Relaxed structures from a DFT study of MoO2Cl adsorbed on Mo(321)

They can include metastable forms and reference structures, such as a clean host or a free molecule. Learned potentials proposed many of the starting structures, and made any amorphous part.

A slab (ClMo67O2), relaxed in rev-vdW-DF2 with the first 30 atoms held:
70
Lattice="9.9571 0 0 -1.9914 11.1768 0 0 0 22.5" pbc="T T F"
Mo 0 0 6
Mo 7.966 1.863 6
Mo 5.974 3.726 6
Mo 3.983 5.588 6
Mo 1.991 7.451 6
Mo 0 9.314 6
Mo 2.987 0.532 6.841
Mo 0.996 2.395 6.841
Mo 8.961 4.258 6.841
Mo 6.97 6.121 6.841
Mo 4.978 7.983 6.841
Mo 2.987 9.846 6.841
Mo 5.974 1.065 7.683
Mo 3.983 2.927 7.683
Mo 1.991 4.79 7.683
Mo 0 6.653 7.683
Mo 7.966 8.516 7.683
Mo 5.974 10.379 7.683
Mo 8.961 1.597 8.525
Mo 6.97 3.46 8.525
Mo 4.978 5.322 8.525
Mo 2.987 7.185 8.525
Mo 0.996 9.048 8.525
Mo -0.996 10.911 8.525
Mo 3.983 0.266 9.366
Mo 1.991 2.129 9.366
Mo 0 3.992 9.366
Mo 7.966 5.854 9.366
Mo 5.974 7.717 9.366
Mo 3.983 9.58 9.366
Mo 6.986 0.801 10.202
Mo 4.992 2.662 10.218
Mo 3.01 4.518 10.226
Mo 1.008 6.377 10.191
Mo -0.974 8.253 10.213
Mo 6.989 10.11 10.205
Mo 0.03 1.304 11.065
Mo 8 3.188 11.078
Mo 6.014 5.047 11.091
Mo 4.032 6.886 11.078
Mo 2.028 8.746 11.074
Mo 0.042 10.609 11.054
Mo 3.01 1.833 11.911
Mo 1.021 3.714 11.914
Mo -0.968 5.588 11.861
Mo 7.022 7.437 11.911
Mo 5.015 9.321 11.887
Mo 3.009 11.142 11.894
Mo 7.987 0.503 12.748
Mo 6.021 2.302 12.742
Mo 4.04 4.159 12.839
Mo 2.001 6.086 12.754
Mo 0.001 7.943 12.77
Mo 7.989 9.863 12.769
Mo 0.935 1.052 13.497
Mo 8.914 2.986 13.479
Mo 5.04 6.792 13.531
Mo 2.955 8.539 13.523
Mo 0.955 10.4 13.488
Mo 6.938 4.766 13.569
Mo 8.039 7.152 14.222
Mo 5.938 9.105 14.226
Mo 3.918 10.904 14.226
Mo 3.913 1.516 14.255
Mo 1.899 3.317 14.315
Mo -0.057 5.321 14.366
O 5.079 5.003 14.549
Mo 3.071 5.484 14.943
O 1.323 4.87 15.729
Cl 4.199 7.692 15.933

A slab (ClMo67O2), relaxed in rev-vdW-DF2 with the first 30 atoms held:
70
Lattice="9.9571 0 0 -1.9914 11.1768 0 0 0 22.5" pbc="T T F"
Mo 0 0 6
Mo 7.966 1.863 6
Mo 5.974 3.726 6
Mo 3.983 5.588 6
Mo 1.991 7.451 6
Mo 0 9.314 6
Mo 2.987 0.532 6.841
Mo 0.996 2.395 6.841
Mo 8.961 4.258 6.841
Mo 6.97 6.121 6.841
Mo 4.978 7.983 6.841
Mo 2.987 9.846 6.841
Mo 5.974 1.065 7.683
Mo 3.983 2.927 7.683
Mo 1.991 4.79 7.683
Mo 0 6.653 7.683
Mo 7.966 8.516 7.683
Mo 5.974 10.379 7.683
Mo 8.961 1.597 8.525
Mo 6.97 3.46 8.525
Mo 4.978 5.322 8.525
Mo 2.987 7.185 8.525
Mo 0.996 9.048 8.525
Mo -0.996 10.911 8.525
Mo 3.983 0.266 9.366
Mo 1.991 2.129 9.366
Mo 0 3.992 9.366
Mo 7.966 5.854 9.366
Mo 5.974 7.717 9.366
Mo 3.983 9.58 9.366
Mo 6.989 0.794 10.221
Mo 4.986 2.65 10.181
Mo 3.009 4.53 10.213
Mo 1.012 6.39 10.203
Mo -0.98 8.254 10.209
Mo 6.987 10.106 10.217
Mo 0.043 1.306 11.081
Mo 8.01 3.181 11.063
Mo 6.014 5.011 11.077
Mo 4.027 6.891 11.062
Mo 2.027 8.758 11.07
Mo 0.033 10.641 11.087
Mo 3.012 1.863 11.869
Mo 1.055 3.706 11.888
Mo -0.957 5.601 11.887
Mo 6.996 7.396 11.915
Mo 5.009 9.288 11.911
Mo 3.012 11.163 11.919
Mo 5.991 2.368 12.731
Mo 3.996 4.226 12.748
Mo 8.021 0.44 12.799
Mo 2.009 6.124 12.758
Mo 0.014 7.974 12.757
Mo 7.99 9.765 12.76
Mo 9.034 3.105 13.49
Mo 4.936 6.673 13.48
Mo 2.935 8.508 13.491
Mo 0.95 10.443 13.484
Mo 0.927 1.049 13.583
Mo 6.939 4.769 13.65
Mo 2.027 3.427 14.22
Mo 0.017 5.362 14.233
Mo 7.952 7.128 14.233
Mo 5.91 8.988 14.248
Mo 3.952 10.84 14.303
Mo 3.89 1.601 14.351
O 8.944 1.349 14.56
Mo 7.023 2.002 14.963
O 5.299 1.152 15.682
Cl 6.418 4.14 16.063

A slab (ClMo67O2), relaxed in rev-vdW-DF2 with the first 30 atoms held:
70
Lattice="9.9571 0 0 -1.9914 11.1768 0 0 0 22.5" pbc="T T F"
Mo 0 0 6
Mo 7.966 1.863 6
Mo 5.974 3.726 6
Mo 3.983 5.588 6
Mo 1.991 7.451 6
Mo 0 9.314 6
Mo 2.987 0.532 6.841
Mo 0.996 2.395 6.841
Mo 8.961 4.258 6.841
Mo 6.97 6.121 6.841
Mo 4.978 7.983 6.841
Mo 2.987 9.846 6.841
Mo 5.974 1.065 7.683
Mo 3.983 2.927 7.683
Mo 1.991 4.79 7.683
Mo 0 6.653 7.683
Mo 7.966 8.516 7.683
Mo 5.974 10.379 7.683
Mo 8.961 1.597 8.525
Mo 6.97 3.46 8.525
Mo 4.978 5.322 8.525
Mo 2.987 7.185 8.525
Mo 0.996 9.048 8.525
Mo -0.996 10.911 8.525
Mo 3.983 0.266 9.366
Mo 1.991 2.129 9.366
Mo 0 3.992 9.366
Mo 7.966 5.854 9.366
Mo 5.974 7.717 9.366
Mo 3.983 9.58 9.366
Mo 6.982 0.797 10.186
Mo 5.001 2.663 10.215
Mo 3.013 4.527 10.204
Mo 1.008 6.38 10.206
Mo -0.985 8.248 10.217
Mo 6.989 10.105 10.224
Mo 0.036 1.307 11.087
Mo 8.008 3.166 11.073
Mo 6.038 5.029 11.066
Mo 4.017 6.889 11.062
Mo 2.027 8.767 11.053
Mo 0.027 10.63 11.074
Mo 4.986 0.005 11.856
Mo 3.053 1.875 11.878
Mo 1.034 3.702 11.936
Mo -0.961 5.555 11.912
Mo 6.99 7.426 11.925
Mo 4.994 9.302 11.905
Mo 7.969 0.514 12.731
Mo 2.026 6.112 12.741
Mo 0.063 7.937 12.735
Mo 6.013 2.386 12.757
Mo 3.996 4.252 12.777
Mo 8.027 9.789 12.869
Mo 1.061 1.098 13.519
Mo 6.991 4.788 13.506
Mo 4.944 6.671 13.484
Mo 2.928 8.562 13.468
Mo 1.023 10.405 13.474
Mo 8.948 2.965 13.648
Mo 4.022 1.578 14.205
Mo 2.047 3.493 14.238
Mo -0.026 5.381 14.234
Mo 8.008 7.215 14.253
Mo 5.726 8.926 14.322
Mo 3.973 10.936 14.311
Mo 9.182 0.006 14.912
O 7.674 9.146 14.994
O -0.157 1.885 15.159
Cl 5.093 10.229 16.454

A slab (ClMo67O2), relaxed in rev-vdW-DF2 with the first 30 atoms held:
70
Lattice="9.9571 0 0 -1.9914 11.1768 0 0 0 22.5" pbc="T T F"
Mo 0 0 6
Mo 7.966 1.863 6
Mo 5.974 3.726 6
Mo 3.983 5.588 6
Mo 1.991 7.451 6
Mo 0 9.314 6
Mo 2.987 0.532 6.841
Mo 0.996 2.395 6.841
Mo 8.961 4.258 6.841
Mo 6.97 6.121 6.841
Mo 4.978 7.983 6.841
Mo 2.987 9.846 6.841
Mo 5.974 1.065 7.683
Mo 3.983 2.927 7.683
Mo 1.991 4.79 7.683
Mo 0 6.653 7.683
Mo 7.966 8.516 7.683
Mo 5.974 10.379 7.683
Mo 8.961 1.597 8.525
Mo 6.97 3.46 8.525
Mo 4.978 5.322 8.525
Mo 2.987 7.185 8.525
Mo 0.996 9.048 8.525
Mo -0.996 10.911 8.525
Mo 3.983 0.266 9.366
Mo 1.991 2.129 9.366
Mo 0 3.992 9.366
Mo 7.966 5.854 9.366
Mo 5.974 7.717 9.366
Mo 3.983 9.58 9.366
Mo 6.991 0.795 10.195
Mo 4.99 2.659 10.204
Mo 2.997 4.509 10.193
Mo 0.996 6.393 10.196
Mo -0.97 8.252 10.226
Mo 7.004 10.104 10.23
Mo 0.055 1.301 11.066
Mo 7.997 3.159 11.056
Mo 5.999 5.045 11.055
Mo 4.038 6.908 11.066
Mo 2.035 8.756 11.08
Mo 0.053 10.604 11.101
Mo 3.015 1.863 11.897
Mo 0.998 3.698 11.93
Mo 8.961 5.569 11.857
Mo 7.015 7.432 11.919
Mo 5.041 9.306 11.885
Mo 3.031 11.153 11.92
Mo 5.982 2.39 12.737
Mo 3.997 4.241 12.746
Mo 2.022 6.06 12.67
Mo 7.997 0.518 12.763
Mo 7.994 9.842 12.787
Mo -0.017 7.911 12.894
Mo 1 1.096 13.51
Mo 8.891 2.865 13.458
Mo 6.912 4.815 13.476
Mo 4.961 6.62 13.541
Mo 3.03 8.566 13.528
Mo 0.99 10.511 13.565
Mo 3.97 1.616 14.237
Mo 5.95 9.047 14.194
Mo 4.03 10.983 14.234
Mo 2.002 3.519 14.315
Mo -0.237 5.163 14.336
Mo 7.946 7.093 14.297
O 1.208 8.768 14.604
Mo 1.487 6.779 14.986
O 1.353 4.864 15.674
Cl 3.916 7.308 15.812

A slab (ClMo67O2), relaxed in rev-vdW-DF2 with the first 30 atoms held:
70
Lattice="9.9571 0 0 -1.9914 11.1768 0 0 0 22.5" pbc="T T F"
Mo 0 0 6
Mo 7.966 1.863 6
Mo 5.974 3.726 6
Mo 3.983 5.588 6
Mo 1.991 7.451 6
Mo 0 9.314 6
Mo 2.987 0.532 6.841
Mo 0.996 2.395 6.841
Mo 8.961 4.258 6.841
Mo 6.97 6.121 6.841
Mo 4.978 7.983 6.841
Mo 2.987 9.846 6.841
Mo 5.974 1.065 7.683
Mo 3.983 2.927 7.683
Mo 1.991 4.79 7.683
Mo 0 6.653 7.683
Mo 7.966 8.516 7.683
Mo 5.974 10.379 7.683
Mo 8.961 1.597 8.525
Mo 6.97 3.46 8.525
Mo 4.978 5.322 8.525
Mo 2.987 7.185 8.525
Mo 0.996 9.048 8.525
Mo -0.996 10.911 8.525
Mo 3.983 0.266 9.366
Mo 1.991 2.129 9.366
Mo 0 3.992 9.366
Mo 7.966 5.854 9.366
Mo 5.974 7.717 9.366
Mo 3.983 9.58 9.366
Mo 6.991 0.797 10.213
Mo 4.995 2.652 10.219
Mo 3.011 4.518 10.217
Mo 1.014 6.385 10.215
Mo -0.986 8.242 10.18
Mo 6.99 10.118 10.217
Mo 0.049 1.309 11.071
Mo 8.007 3.174 11.072
Mo 6.014 5.033 11.068
Mo 4.015 6.914 11.074
Mo 2.04 8.775 11.06
Mo 0.043 10.614 11.067
Mo 3.02 1.827 11.922
Mo 1.033 3.708 11.91
Mo -0.966 5.586 11.917
Mo 6.991 7.447 11.854
Mo 5.03 9.304 11.897
Mo 3.022 11.13 11.923
Mo 0.016 7.995 12.72
Mo 7.968 9.812 12.734
Mo 7.976 0.551 12.773
Mo 5.978 2.377 12.767
Mo 3.998 4.248 12.773
Mo 2.027 6.1 12.765
Mo 0.947 1.112 13.477
Mo 8.926 2.941 13.494
Mo 6.96 4.817 13.473
Mo 5.03 6.665 13.467
Mo 3.024 8.511 13.622
Mo 0.922 10.366 13.612
Mo 3.968 1.583 14.219
Mo 1.957 3.471 14.246
Mo 6.032 9.015 14.224
Mo 4.008 10.924 14.217
Mo 0.046 5.328 14.287
Mo 7.916 7.201 14.334
Mo 0.91 7.857 15.169
O 2.703 7.975 15.539
O -0.673 6.71 15.706
Cl 0.086 9.996 15.993
